Relaxed structures from a DFT study of interstitial N inside the layer in free-standing monolayer WSi2N4

They can include metastable forms and reference structures, such as a clean host or a free molecule. Learned potentials proposed many of the starting structures, and made any amorphous part.

A slab (N145Si72W36, net moment 1 μB), relaxed in HSE06:
253
Lattice="17.3367 0 0 -8.6683 15.014 0 0 0 23" pbc="T T F"
N 1.568 0.905 7.914
N 15.769 0.905 7.915
N 8.668 13.204 7.914
N 4.376 0.834 8.14
N 12.961 0.834 8.141
N 0 3.326 8.136
N 2.91 3.372 8.14
N 14.427 3.372 8.14
N -1.444 5.843 8.146
N 1.444 5.843 8.146
N -2.887 8.342 8.148
N 0 8.343 8.148
N 2.888 8.342 8.148
N -4.33 10.842 8.145
N -1.443 10.842 8.148
N 1.443 10.842 8.148
N 4.33 10.842 8.146
N 7.203 10.808 8.14
N 10.134 10.808 8.14
N -2.886 13.343 8.146
N 0 13.343 8.148
N 2.886 13.343 8.146
N -5.787 13.351 8.136
N 5.788 13.351 8.137
N 7.234 0.833 8.151
N 10.103 0.833 8.151
N 5.787 3.341 8.155
N 8.668 3.337 8.156
N 11.55 3.341 8.155
N 4.339 5.848 8.151
N 7.224 5.838 8.156
N 10.112 5.838 8.156
N 12.998 5.848 8.151
N 5.773 8.333 8.151
N 8.668 8.332 8.155
N 11.564 8.333 8.151
Si 0 1.554 8.589
Si 2.908 1.678 8.553
Si 5.79 1.667 8.637
Si 8.668 1.667 8.642
Si 11.547 1.667 8.637
Si 14.429 1.679 8.554
Si -1.433 4.155 8.613
Si 1.433 4.155 8.613
Si 4.339 4.181 8.637
Si 7.225 4.171 8.644
Si 10.112 4.171 8.644
Si 12.998 4.181 8.637
Si -2.886 6.672 8.633
Si 0 6.67 8.63
Si 2.886 6.672 8.633
Si 5.778 6.673 8.642
Si 8.668 6.671 8.644
Si 11.559 6.673 8.642
Si -4.333 9.178 8.633
Si -1.444 9.175 8.635
Si 1.444 9.175 8.635
Si 4.333 9.178 8.633
Si 7.217 9.166 8.637
Si 10.119 9.166 8.637
Si -5.786 11.695 8.613
Si -2.891 11.679 8.63
Si 0 11.677 8.635
Si 2.892 11.679 8.63
Si 5.786 11.695 8.613
Si 8.668 11.657 8.553
Si -7.323 14.237 8.589
Si -4.353 14.177 8.613
Si -1.447 14.177 8.633
Si 1.447 14.178 8.633
Si 4.353 14.177 8.613
Si 7.323 14.237 8.589
N 0 0 9.372
N 2.893 1.67 10.336
N 14.443 1.671 10.336
N 8.668 11.673 10.336
N 5.792 1.673 10.375
N 8.668 1.671 10.38
N 11.545 1.673 10.375
N 0 1.91 10.386
N -1.457 4.201 10.366
N 1.457 4.201 10.366
N 4.345 4.18 10.375
N 7.227 4.173 10.382
N 10.109 4.173 10.382
N 12.992 4.18 10.375
N -2.892 6.679 10.374
N 0 6.683 10.372
N 2.892 6.679 10.374
N 5.781 6.672 10.38
N 8.668 6.669 10.382
N 11.555 6.671 10.38
N -4.33 9.17 10.374
N -1.443 9.176 10.374
N 1.443 9.176 10.374
N 4.33 9.17 10.374
N 7.221 9.162 10.375
N 10.116 9.162 10.375
N -5.758 11.652 10.366
N -2.881 11.673 10.372
N 0 11.676 10.374
N 2.881 11.673 10.372
N 5.759 11.652 10.366
N -7.014 14.059 10.386
N 7.014 14.059 10.386
N -4.302 14.175 10.366
N -1.438 14.179 10.374
N 1.438 14.179 10.374
N 4.302 14.175 10.366
W 0 0 11.434
W 5.792 0.001 11.61
W 8.668 0 11.615
W 11.545 0.001 11.61
W -1.452 2.545 11.595
W 1.452 2.545 11.595
W 4.337 2.504 11.599
W 7.226 2.504 11.618
W 10.111 2.505 11.618
W 12.999 2.504 11.599
W -2.897 5.015 11.61
W 0 5.022 11.609
W 2.897 5.015 11.61
W 5.782 5.005 11.618
W 8.668 5.005 11.621
W 11.555 5.005 11.618
W -4.334 7.507 11.615
W -1.445 7.511 11.613
W 1.445 7.511 11.613
W 4.334 7.507 11.615
W 7.224 7.504 11.618
W 10.112 7.504 11.618
W -5.773 9.998 11.61
W -2.886 10.007 11.613
W 0 10.009 11.614
W 2.886 10.007 11.613
W 5.773 9.998 11.61
W 8.668 10.006 11.598
W -7.19 12.484 11.595
W -4.319 12.503 11.609
W -1.441 12.51 11.613
W 1.441 12.51 11.613
W 4.319 12.503 11.609
W 7.191 12.484 11.595
W -5.738 14.999 11.595
W 5.738 14.999 11.595
N 0 1.667 12.784
N 2.888 1.668 12.825
N 5.779 1.671 12.85
N 11.558 1.671 12.85
N 14.448 1.668 12.825
N -1.454 4.185 12.848
N 1.454 4.185 12.848
N 4.336 4.169 12.85
N 13 4.169 12.85
N 7.226 9.174 12.85
N 10.111 9.174 12.85
N -5.77 11.662 12.848
N 5.77 11.662 12.848
N 8.668 11.679 12.825
N -7.225 14.181 12.784
N -4.317 14.18 12.848
N 4.317 14.18 12.848
N 7.225 14.181 12.784
N 8.668 1.668 12.857
N 7.224 4.171 12.859
N 10.112 4.171 12.859
N -2.89 6.677 12.854
N 0 6.68 12.854
N 2.89 6.677 12.854
N 5.779 6.673 12.857
N 8.668 6.672 12.859
N 11.558 6.673 12.857
N -4.331 9.173 12.854
N -1.443 9.176 12.855
N 1.444 9.176 12.855
N 4.331 9.173 12.854
N -2.883 11.674 12.854
N 0 11.676 12.855
N 2.883 11.674 12.854
N -1.441 14.178 12.854
N 1.441 14.178 12.854
Si 0 1.664 14.527
Si -7.227 14.182 14.527
Si 7.227 14.182 14.527
Si 2.888 1.668 14.557
Si 5.778 1.669 14.583
Si 8.668 1.668 14.59
Si 11.559 1.669 14.583
Si 14.448 1.668 14.557
Si -1.447 4.171 14.578
Si 1.447 4.171 14.578
Si 4.334 4.169 14.583
Si 7.223 4.17 14.592
Si 10.113 4.17 14.592
Si 13.003 4.169 14.583
Si -2.889 6.673 14.588
Si 0 6.673 14.588
Si 2.889 6.673 14.588
Si 5.779 6.673 14.59
Si 8.668 6.673 14.592
Si 11.558 6.673 14.59
Si -4.334 9.176 14.588
Si -1.445 9.175 14.589
Si 1.445 9.175 14.589
Si 4.334 9.176 14.588
Si 7.225 9.176 14.583
Si 10.112 9.176 14.582
Si -5.78 11.675 14.578
Si -2.889 11.677 14.588
Si 0 11.677 14.589
Si 2.889 11.678 14.588
Si 5.78 11.675 14.578
Si 8.668 11.679 14.557
Si -4.333 14.182 14.578
Si -1.445 14.18 14.588
Si 1.445 14.18 14.588
Si 4.333 14.182 14.578
N 1.439 0.831 15.03
N 15.897 0.831 15.03
N 0 3.326 15.044
N -5.788 13.351 15.044
N 5.788 13.351 15.044
N 8.668 13.352 15.03
N 4.33 0.836 15.069
N 7.222 0.834 15.08
N 10.115 0.834 15.08
N 13.007 0.836 15.069
N 2.889 3.332 15.069
N 5.778 3.336 15.081
N 8.668 3.336 15.086
N 11.559 3.336 15.081
N 14.448 3.332 15.069
N -1.444 5.837 15.081
N 1.444 5.837 15.081
N 4.333 5.837 15.08
N 7.223 5.839 15.086
N 10.113 5.839 15.086
N 13.003 5.837 15.08
N -2.889 8.341 15.083
N 0 8.341 15.083
N 2.889 8.341 15.083
N 5.78 8.343 15.08
N 8.668 8.343 15.081
N 11.557 8.343 15.08
N -4.335 10.845 15.081
N -1.445 10.843 15.083
N 1.445 10.843 15.083
N 4.336 10.845 15.081
N 7.227 10.847 15.069
N 10.109 10.847 15.069
N -2.892 13.346 15.081
N 0 13.346 15.083
N 2.892 13.346 15.081

A slab (N145Si72W36, net moment 1 μB), relaxed in HSE06:
253
Lattice="17.3367 0 0 -8.6683 15.014 0 0 0 23" pbc="T T F"
N 8.754 13.297 7.896
N 15.951 0.863 7.993
N 5.784 13.28 7.993
N 1.474 0.827 8.1
N 4.354 0.829 8.123
N 7.241 0.83 8.136
N 0.017 3.346 8.125
N 2.901 3.334 8.124
N 5.791 3.332 8.129
N 8.682 3.329 8.14
N -1.436 5.832 8.133
N 1.453 5.839 8.128
N 4.342 5.835 8.127
N 7.233 5.831 8.129
N 10.126 5.826 8.136
N 13.016 5.824 8.139
N -2.875 8.331 8.13
N 0.009 8.336 8.13
N 2.894 8.334 8.128
N 5.787 8.333 8.124
N 8.683 8.327 8.123
N 11.576 8.324 8.127
N -4.309 10.829 8.121
N -1.428 10.837 8.13
N 1.455 10.839 8.133
N 4.334 10.825 8.125
N 7.245 10.822 8.1
N 10.148 10.817 8.106
N -5.739 13.329 8.106
N -2.865 13.339 8.127
N 0.02 13.342 8.139
N 10.133 0.828 8.151
N 13.03 0.818 8.158
N 11.574 3.323 8.151
N 14.463 3.317 8.154
N 2.914 13.343 8.154
Si 7.269 14.154 8.362
Si 8.7 11.67 8.549
Si -7.201 14.156 8.549
Si 14.488 1.634 8.642
Si 0.028 1.667 8.574
Si 2.908 1.663 8.609
Si 5.794 1.664 8.622
Si 8.685 1.662 8.636
Si -1.434 4.164 8.627
Si 1.457 4.172 8.618
Si 4.344 4.167 8.619
Si 7.235 4.164 8.626
Si 10.127 4.16 8.636
Si 13.019 4.156 8.641
Si -2.879 6.664 8.627
Si 0.008 6.669 8.623
Si 2.897 6.669 8.621
Si 5.787 6.666 8.619
Si 8.68 6.662 8.622
Si 11.571 6.659 8.627
Si -4.319 9.164 8.619
Si -1.434 9.169 8.624
Si 1.452 9.171 8.623
Si 4.339 9.164 8.618
Si 7.238 9.163 8.609
Si 10.131 9.159 8.613
Si -5.753 11.663 8.603
Si -2.872 11.67 8.619
Si 0.013 11.673 8.627
Si 2.901 11.672 8.627
Si 5.794 11.654 8.574
Si -4.311 14.172 8.613
Si -1.426 14.175 8.627
Si 1.466 14.174 8.641
Si 4.385 14.162 8.642
Si 11.581 1.655 8.651
N 6.463 14.618 9.999
N 7.617 13.953 10.098
N -0.012 1.658 10.326
N 2.893 1.669 10.342
N 7.225 9.172 10.342
N 10.123 9.166 10.347
N -5.763 11.669 10.339
N 5.782 11.693 10.325
N 8.696 11.654 10.309
N -7.189 14.168 10.309
N -4.321 14.176 10.347
N 5.781 1.668 10.356
N 8.664 1.67 10.37
N 11.54 1.678 10.387
N 14.378 1.749 10.397
N -1.447 4.177 10.363
N 1.446 4.174 10.352
N 4.336 4.171 10.353
N 7.224 4.171 10.36
N 10.11 4.174 10.37
N 12.991 4.189 10.377
N -2.887 6.674 10.362
N 0.002 6.673 10.357
N 2.891 6.672 10.355
N 5.78 6.672 10.353
N 8.669 6.671 10.356
N 11.559 6.674 10.362
N -4.327 9.171 10.354
N -1.441 9.173 10.358
N 1.446 9.174 10.357
N 4.332 9.173 10.352
N -2.882 11.674 10.354
N 0 11.675 10.362
N 2.883 11.677 10.363
N -1.445 14.179 10.362
N 1.423 14.181 10.377
N 4.23 14.2 10.397
W 5.777 0 11.598
W 8.651 0.001 11.614
W 11.504 0.006 11.634
W 1.439 2.5 11.58
W 4.332 2.502 11.592
W 7.217 2.505 11.604
W 10.096 2.512 11.618
W 12.97 2.546 11.634
W 15.88 2.511 11.599
W -2.892 5.016 11.611
W 0 5.006 11.599
W 2.89 5.004 11.595
W 5.777 5.006 11.597
W 8.663 5.01 11.604
W 11.548 5.019 11.614
W -4.333 7.51 11.603
W -1.443 7.508 11.602
W 1.446 7.506 11.598
W 4.335 7.508 11.595
W 7.223 7.51 11.592
W 10.113 7.509 11.598
W -5.773 10.007 11.59
W -2.886 10.008 11.598
W 0 10.007 11.602
W 2.889 10.008 11.599
W 5.778 10.016 11.58
W 8.676 10.006 11.574
W -7.21 12.504 11.57
W -4.329 12.508 11.59
W -1.447 12.509 11.603
W 1.434 12.509 11.611
W 4.321 12.518 11.599
W 7.25 12.489 11.563
W -8.635 15.003 11.563
W -5.772 15.009 11.574
W 14.307 0.081 11.676
N -0.001 1.658 12.817
N 2.882 1.664 12.824
N 5.77 1.669 12.84
N -1.444 4.175 12.846
N 1.444 4.165 12.833
N 4.331 4.169 12.837
N 7.217 4.175 12.845
N -2.889 6.681 12.85
N 0.003 6.673 12.842
N 2.891 6.672 12.838
N 5.779 6.676 12.837
N 8.664 6.681 12.84
N 11.554 6.686 12.849
N -4.334 9.178 12.841
N -1.444 9.175 12.844
N 1.446 9.173 12.842
N 4.339 9.179 12.833
N 7.223 9.184 12.824
N 10.112 9.181 12.831
N -5.777 11.677 12.827
N -2.892 11.676 12.841
N -0.007 11.673 12.849
N 2.887 11.675 12.846
N 5.787 11.684 12.817
N 8.675 11.676 12.814
N -7.219 14.175 12.814
N -4.339 14.178 12.831
N -1.458 14.177 12.849
N 7.205 14.191 12.78
N 8.652 1.673 12.855
N 11.527 1.686 12.873
N 14.429 1.74 12.885
N 10.101 4.183 12.855
N 12.992 4.204 12.868
N 1.411 14.173 12.868
N 4.263 14.16 12.885
Si 7.211 14.187 14.52
Si -0.007 1.668 14.553
Si 2.882 1.668 14.558
Si 5.77 1.67 14.574
Si 8.657 1.671 14.588
Si 11.543 1.677 14.603
Si 14.435 1.686 14.609
Si -1.45 4.176 14.582
Si 1.441 4.169 14.567
Si 4.33 4.171 14.571
Si 7.217 4.174 14.578
Si 10.105 4.179 14.588
Si 12.995 4.186 14.602
Si -2.893 6.681 14.583
Si -0.001 6.675 14.575
Si 2.888 6.674 14.571
Si 5.776 6.677 14.571
Si 8.663 6.68 14.574
Si 11.552 6.684 14.583
Si -4.339 9.181 14.575
Si -1.448 9.177 14.578
Si 1.443 9.176 14.575
Si 4.334 9.18 14.566
Si 7.22 9.182 14.558
Si 10.108 9.183 14.565
Si -5.785 11.681 14.561
Si -2.897 11.679 14.575
Si -0.008 11.677 14.583
Si 2.882 11.68 14.582
Si 5.776 11.685 14.553
Si 8.663 11.683 14.551
Si -7.231 14.182 14.551
Si -4.343 14.181 14.565
Si -1.457 14.18 14.583
Si 1.428 14.179 14.602
Si 4.313 14.182 14.609
N 1.437 0.833 15.046
N 15.886 0.834 15.048
N 7.221 10.851 15.046
N 5.776 13.352 15.047
N 8.655 13.354 15.025
N 4.324 0.835 15.059
N 7.211 0.835 15.075
N 10.098 0.836 15.092
N 12.99 0.842 15.096
N -0.004 3.333 15.058
N 2.885 3.334 15.058
N 5.773 3.338 15.068
N 8.66 3.341 15.079
N 11.549 3.349 15.092
N 14.442 3.356 15.104
N -1.446 5.845 15.072
N 1.444 5.837 15.063
N 4.333 5.84 15.064
N 7.22 5.844 15.068
N 10.106 5.85 15.075
N 12.997 5.856 15.086
N -2.894 8.349 15.073
N -0.002 8.342 15.069
N 2.891 8.343 15.063
N 5.779 8.347 15.058
N 8.663 8.35 15.059
N 11.55 8.353 15.068
N -4.343 10.849 15.065
N -1.454 10.844 15.073
N 1.439 10.842 15.072
N 4.335 10.849 15.058
N 10.105 10.852 15.051
N -5.79 13.349 15.052
N -2.903 13.346 15.068
N -0.018 13.343 15.086
N 2.87 13.341 15.104

A slab (N145Si72W36, charge -1), relaxed in HSE06:
253
Lattice="17.3367 0 0 -8.6683 15.014 0 0 0 23" pbc="T T F"
N 5.604 13.41 7.729
N 8.844 13.409 7.726
Si 7.224 14.155 7.997
N 15.892 0.87 8.125
N 1.467 0.879 8.215
N 12.981 0.878 8.216
N 4.346 0.849 8.258
N 7.224 0.846 8.262
N 10.102 0.849 8.258
N 0.004 3.351 8.255
N 2.902 3.363 8.255
N 5.784 3.358 8.264
N 8.664 3.358 8.264
N 11.546 3.363 8.255
N 14.444 3.35 8.255
N -1.445 5.853 8.262
N 1.456 5.863 8.264
N 4.345 5.871 8.272
N 7.224 5.872 8.278
N 10.102 5.871 8.273
N 12.992 5.863 8.265
N -2.896 8.357 8.272
N 0.007 8.357 8.272
N 2.915 8.384 8.286
N 5.789 8.389 8.298
N 8.659 8.389 8.298
N 11.533 8.384 8.287
N -4.345 10.859 8.28
N -1.444 10.852 8.27
N 1.456 10.86 8.279
N 7.224 10.908 8.297
N -5.738 13.358 8.251
N -2.88 13.354 8.265
N -0.009 13.354 8.265
N 2.849 13.358 8.251
N 4.392 10.929 8.353
N 10.056 10.929 8.353
Si -7.223 14.194 8.603
Si 4.334 14.194 8.604
Si 0.006 1.665 8.721
Si 2.9 1.69 8.742
Si 11.547 1.69 8.742
Si 14.442 1.665 8.721
Si -1.445 4.179 8.749
Si 1.45 4.188 8.75
Si 12.997 4.188 8.75
Si 5.783 1.686 8.756
Si 8.665 1.686 8.756
Si 4.341 4.199 8.759
Si 7.224 4.2 8.764
Si 10.106 4.199 8.759
Si -2.894 6.687 8.761
Si 0.004 6.687 8.76
Si 2.903 6.71 8.766
Si 5.785 6.721 8.776
Si 8.663 6.721 8.777
Si 11.545 6.71 8.767
Si -4.347 9.196 8.772
Si -1.445 9.185 8.766
Si 1.458 9.196 8.772
Si 4.364 9.257 8.792
Si 7.224 9.261 8.788
Si 10.084 9.257 8.793
Si -5.804 11.7 8.775
Si -2.895 11.685 8.765
Si 0.006 11.685 8.765
Si 2.916 11.7 8.775
Si 5.892 11.911 8.833
Si 8.558 11.911 8.834
Si -4.323 14.19 8.758
Si -1.444 14.189 8.762
Si 1.434 14.19 8.758
N 7.226 13.286 9.43
N -7.274 14.131 10.407
N 4.385 14.131 10.408
N -0.017 1.624 10.457
N 14.464 1.624 10.457
N 2.887 1.664 10.473
N 5.78 1.672 10.489
N 8.668 1.672 10.489
N 11.561 1.665 10.473
N -1.445 4.16 10.481
N 1.444 4.167 10.482
N 4.335 4.175 10.492
N 7.224 4.178 10.497
N 10.113 4.175 10.492
N 13.004 4.167 10.482
N -2.889 6.671 10.494
N 0 6.671 10.493
N 2.889 6.676 10.501
N 5.779 6.681 10.511
N 8.669 6.681 10.511
N 11.558 6.676 10.501
N -4.333 9.174 10.507
N -1.445 9.173 10.5
N 1.443 9.174 10.507
N 4.334 9.174 10.529
N 7.224 9.188 10.536
N 10.114 9.174 10.53
N -5.771 11.675 10.517
N -2.888 11.676 10.499
N -0.002 11.676 10.499
N 2.882 11.675 10.516
N -4.327 14.175 10.49
N -1.445 14.182 10.495
N 1.438 14.175 10.49
N 5.785 11.654 10.597
N 8.663 11.653 10.597
N 7.224 13.937 10.629
W 5.776 0.001 11.732
W 8.671 0.001 11.732
W 1.434 2.483 11.709
W 4.328 2.497 11.725
W 7.224 2.504 11.733
W 10.119 2.497 11.725
W 13.013 2.483 11.709
W 15.892 2.472 11.707
W -0.002 4.992 11.725
W 2.885 4.998 11.732
W 5.777 5.004 11.741
W 8.67 5.004 11.741
W 11.562 4.997 11.732
W 14.449 4.992 11.725
W -4.33 7.501 11.742
W -1.445 7.5 11.737
W 1.441 7.501 11.742
W -2.887 10.005 11.744
W -0.002 10.005 11.744
W -4.33 12.509 11.743
W -1.445 12.511 11.739
W 1.441 12.509 11.743
W -5.795 14.996 11.7
W 2.905 14.997 11.7
W 5.779 14.959 11.723
W 8.668 14.959 11.723
W 4.329 7.501 11.755
W 7.224 7.505 11.759
W 10.119 7.501 11.756
W -5.771 10.003 11.759
W 2.882 10.003 11.759
W 5.763 9.989 11.789
W 8.685 9.989 11.789
W 4.328 12.494 11.759
W 10.119 12.494 11.759
W 7.224 12.423 11.92
N -0.006 1.646 12.95
N 14.454 1.645 12.95
N 2.877 1.652 12.953
N 5.774 1.668 12.972
N 8.673 1.668 12.972
N 11.57 1.652 12.953
N -1.445 4.146 12.958
N 1.438 4.151 12.962
N 4.328 4.161 12.974
N 7.224 4.167 12.981
N 10.119 4.161 12.974
N 13.009 4.151 12.962
N -2.886 6.658 12.977
N -0.004 6.658 12.977
N 2.88 6.658 12.986
N 5.776 6.662 12.995
N 8.672 6.662 12.995
N 11.567 6.658 12.986
N -4.323 9.165 12.993
N -1.445 9.167 12.985
N 1.434 9.165 12.992
N 4.313 9.156 13.016
N 7.224 9.152 13.023
N 10.135 9.156 13.016
N -5.763 11.672 13
N -2.885 11.675 12.984
N -0.004 11.675 12.984
N 2.874 11.672 13
N -7.22 14.172 12.972
N -4.345 14.184 12.967
N -1.445 14.183 12.975
N 1.455 14.184 12.968
N 4.331 14.172 12.973
N 7.224 14.162 13.024
N 5.723 11.628 13.068
N 8.725 11.628 13.068
Si -0.003 1.651 14.684
Si 2.885 1.656 14.686
Si 5.777 1.663 14.702
Si 8.67 1.663 14.702
Si 11.562 1.656 14.686
Si 14.451 1.651 14.684
Si -1.445 4.151 14.69
Si 1.441 4.153 14.693
Si 4.331 4.16 14.704
Si 7.224 4.164 14.711
Si 10.116 4.16 14.705
Si 13.007 4.153 14.694
Si -2.886 6.655 14.708
Si -0.003 6.655 14.707
Si 2.883 6.657 14.716
Si 5.776 6.662 14.724
Si 8.672 6.662 14.724
Si 11.565 6.657 14.716
Si -4.327 9.161 14.723
Si -1.445 9.162 14.715
Si 1.438 9.161 14.722
Si 4.323 9.16 14.745
Si 7.224 9.16 14.749
Si 10.125 9.16 14.746
Si -5.772 11.664 14.73
Si -2.887 11.669 14.714
Si -0.002 11.669 14.713
Si 2.883 11.664 14.73
Si -7.223 14.168 14.706
Si -4.336 14.174 14.698
Si -1.445 14.176 14.704
Si 1.447 14.174 14.698
Si 4.334 14.168 14.707
Si 7.224 14.165 14.745
Si 5.766 11.656 14.785
Si 8.682 11.656 14.785
N 1.443 0.825 15.192
N 4.331 0.829 15.195
N 7.224 0.831 15.203
N 10.117 0.829 15.196
N 13.005 0.825 15.192
N 15.892 0.83 15.212
N -0.001 3.318 15.188
N 2.886 3.321 15.193
N 5.777 3.329 15.206
N 8.67 3.329 15.207
N 11.561 3.321 15.193
N 14.449 3.318 15.188
N -1.444 5.816 15.201
N 1.439 5.817 15.206
N 4.329 5.824 15.215
N 7.224 5.828 15.221
N 10.119 5.824 15.215
N 13.008 5.817 15.206
N -2.884 8.321 15.217
N -0.005 8.321 15.217
N 2.876 8.32 15.231
N 5.772 8.325 15.241
N 8.675 8.325 15.242
N 11.572 8.32 15.232
N -4.323 10.83 15.224
N -1.445 10.833 15.216
N 1.434 10.83 15.224
N -5.776 13.34 15.212
N -2.89 13.342 15.203
N 0.001 13.342 15.203
N 2.886 13.339 15.212
N 5.77 13.338 15.246
N 8.677 13.338 15.246
N 4.311 10.822 15.271
N 7.224 10.826 15.274
N 10.136 10.823 15.272

A slab (N145Si72W36, net moment 1 μB), relaxed in HSE06:
253
Lattice="17.3367 0 0 -8.6683 15.014 0 0 0 23" pbc="T T F"
N 5.603 13.406 7.737
N 8.845 13.406 7.735
Si 7.224 14.152 7.996
N 15.892 0.866 8.133
N 1.466 0.877 8.222
N 12.981 0.877 8.222
N 4.345 0.848 8.264
N 7.224 0.846 8.269
N 10.102 0.848 8.264
N 0.004 3.349 8.261
N 14.444 3.349 8.261
N 2.901 3.362 8.261
N 5.784 3.358 8.27
N 8.664 3.358 8.27
N 11.546 3.362 8.261
N -1.445 5.852 8.268
N 1.456 5.862 8.27
N 4.345 5.87 8.279
N 7.224 5.872 8.285
N 10.102 5.87 8.279
N 12.991 5.862 8.27
N -2.896 8.356 8.278
N 0.007 8.356 8.278
N 2.915 8.383 8.293
N 5.789 8.388 8.305
N 8.658 8.388 8.305
N 11.532 8.383 8.293
N -4.345 10.859 8.287
N -1.445 10.851 8.277
N 1.456 10.859 8.286
N 7.224 10.909 8.305
N -5.738 13.357 8.258
N -2.88 13.353 8.272
N -0.009 13.353 8.272
N 2.848 13.357 8.258
N 4.392 10.928 8.361
N 10.055 10.929 8.361
Si -7.222 14.193 8.602
Si 4.332 14.193 8.602
Si 0.005 1.664 8.72
Si 2.9 1.689 8.74
Si 11.547 1.689 8.74
Si 14.442 1.663 8.72
Si -1.445 4.178 8.747
Si 1.45 4.187 8.748
Si 12.997 4.187 8.748
Si 5.783 1.685 8.755
Si 8.664 1.685 8.755
Si 4.341 4.199 8.757
Si 7.224 4.2 8.762
Si 10.106 4.199 8.757
Si -2.894 6.686 8.759
Si 0.004 6.686 8.759
Si 2.903 6.709 8.765
Si 5.784 6.72 8.775
Si 8.663 6.72 8.775
Si 11.545 6.709 8.765
Si -4.347 9.195 8.771
Si -1.445 9.185 8.765
Si 1.457 9.195 8.771
Si 4.364 9.256 8.791
Si 7.224 9.26 8.786
Si 10.084 9.256 8.791
Si -5.804 11.699 8.774
Si -2.895 11.685 8.763
Si 0.005 11.685 8.763
Si 2.915 11.699 8.774
Si 5.889 11.911 8.833
Si 8.558 11.911 8.833
Si -4.323 14.19 8.756
Si -1.445 14.188 8.76
Si 1.433 14.19 8.756
N 7.225 13.284 9.434
N -7.272 14.132 10.412
N 4.383 14.132 10.412
N -0.016 1.625 10.459
N 14.463 1.625 10.459
N 2.887 1.664 10.475
N 5.78 1.672 10.491
N 8.667 1.672 10.491
N 11.561 1.664 10.475
N -1.445 4.16 10.483
N 1.443 4.167 10.484
N 4.335 4.174 10.494
N 7.224 4.178 10.499
N 10.112 4.174 10.494
N 13.004 4.167 10.484
N -2.889 6.67 10.496
N -0.001 6.67 10.496
N 2.889 6.675 10.503
N 5.779 6.681 10.514
N 8.668 6.681 10.514
N 11.558 6.675 10.503
N -4.333 9.173 10.51
N -1.445 9.172 10.502
N 1.443 9.173 10.51
N 4.333 9.173 10.533
N 7.224 9.188 10.539
N 10.114 9.173 10.533
N -5.771 11.675 10.52
N -2.888 11.675 10.502
N -0.002 11.675 10.502
N 2.881 11.675 10.52
N -4.328 14.174 10.492
N -1.445 14.182 10.498
N 1.438 14.174 10.492
N 5.783 11.651 10.601
N 8.664 11.651 10.602
N 7.224 13.943 10.63
W 5.776 0.001 11.731
W 8.671 0.001 11.731
W 1.435 2.484 11.708
W 4.328 2.497 11.724
W 7.224 2.503 11.732
W 10.119 2.497 11.724
W 13.012 2.484 11.708
W 15.892 2.473 11.706
W -0.002 4.992 11.724
W 2.885 4.997 11.731
W 5.777 5.004 11.74
W 8.67 5.004 11.74
W 11.563 4.997 11.731
W 14.45 4.992 11.724
W -4.33 7.5 11.741
W -1.445 7.499 11.736
W 1.441 7.5 11.741
W -2.887 10.005 11.743
W -0.003 10.005 11.743
W -4.33 12.509 11.743
W -1.445 12.51 11.738
W 1.441 12.509 11.743
W -5.795 14.997 11.7
W 2.905 14.997 11.7
W 5.78 14.962 11.721
W 8.668 14.962 11.722
W 4.328 7.5 11.755
W 7.224 7.505 11.759
W 10.119 7.5 11.755
W -5.771 10.001 11.758
W 2.882 10.001 11.758
W 5.763 9.988 11.789
W 8.685 9.988 11.789
W 4.327 12.494 11.758
W 10.12 12.494 11.758
W 7.224 12.423 11.919
N -0.006 1.646 12.946
N 14.453 1.646 12.946
N 2.877 1.652 12.95
N 11.57 1.652 12.95
N 5.774 1.668 12.968
N 8.673 1.668 12.968
N -1.445 4.146 12.955
N 1.438 4.151 12.959
N 4.328 4.161 12.97
N 7.224 4.166 12.977
N 10.119 4.161 12.97
N 13.009 4.15 12.959
N -2.886 6.657 12.973
N -0.004 6.657 12.973
N 2.88 6.658 12.982
N 5.775 6.662 12.991
N 8.672 6.662 12.991
N 11.567 6.658 12.982
N -4.323 9.164 12.989
N -1.445 9.166 12.981
N 1.434 9.164 12.988
N 4.312 9.155 13.012
N 7.224 9.152 13.019
N 10.135 9.155 13.012
N -5.763 11.672 12.996
N -2.885 11.675 12.98
N -0.004 11.675 12.98
N 2.874 11.672 12.996
N -7.22 14.172 12.967
N -4.344 14.184 12.964
N -1.445 14.183 12.971
N 1.455 14.184 12.964
N 4.331 14.172 12.967
N 7.224 14.162 13.018
N 5.724 11.628 13.063
N 8.723 11.628 13.063
Si -0.003 1.652 14.684
Si 2.885 1.656 14.686
Si 5.777 1.663 14.702
Si 8.67 1.663 14.702
Si 11.562 1.656 14.686
Si 14.45 1.652 14.683
Si -1.445 4.151 14.69
Si 1.441 4.153 14.694
Si 4.331 4.159 14.705
Si 7.224 4.163 14.711
Si 10.116 4.159 14.705
Si 13.006 4.153 14.694
Si -2.887 6.655 14.708
Si -0.003 6.655 14.708
Si 2.883 6.656 14.716
Si 5.776 6.661 14.724
Si 8.672 6.661 14.724
Si 11.565 6.656 14.716
Si -4.327 9.16 14.723
Si -1.445 9.162 14.715
Si 1.438 9.16 14.723
Si 4.323 9.159 14.746
Si 7.224 9.159 14.75
Si 10.124 9.159 14.746
Si -5.772 11.664 14.73
Si -2.887 11.669 14.714
Si -0.002 11.669 14.714
Si 2.882 11.664 14.73
Si -7.223 14.168 14.706
Si -4.336 14.174 14.699
Si -1.445 14.176 14.704
Si 1.447 14.174 14.699
Si 4.334 14.168 14.706
Si 7.224 14.165 14.744
Si 5.766 11.656 14.785
Si 8.681 11.655 14.785
N 1.442 0.825 15.184
N 4.331 0.829 15.188
N 7.224 0.831 15.195
N 10.117 0.829 15.188
N 13.005 0.825 15.184
N 15.892 0.829 15.202
N -0.001 3.318 15.181
N 2.886 3.321 15.186
N 5.777 3.329 15.199
N 8.67 3.329 15.199
N 11.561 3.321 15.186
N 14.449 3.317 15.181
N -1.445 5.815 15.194
N 1.439 5.817 15.198
N 4.329 5.823 15.207
N 7.224 5.828 15.213
N 10.118 5.823 15.207
N 13.008 5.817 15.198
N -2.884 8.321 15.209
N -0.005 8.321 15.209
N 2.876 8.319 15.223
N 5.772 8.325 15.234
N 8.675 8.325 15.234
N 11.572 8.319 15.223
N -4.324 10.83 15.216
N -1.445 10.832 15.207
N 1.434 10.83 15.216
N -5.776 13.339 15.203
N -2.89 13.342 15.195
N 0.001 13.342 15.195
N 2.887 13.339 15.203
N 5.771 13.338 15.237
N 8.677 13.338 15.237
N 4.311 10.822 15.262
N 7.224 10.826 15.265
N 10.136 10.822 15.262
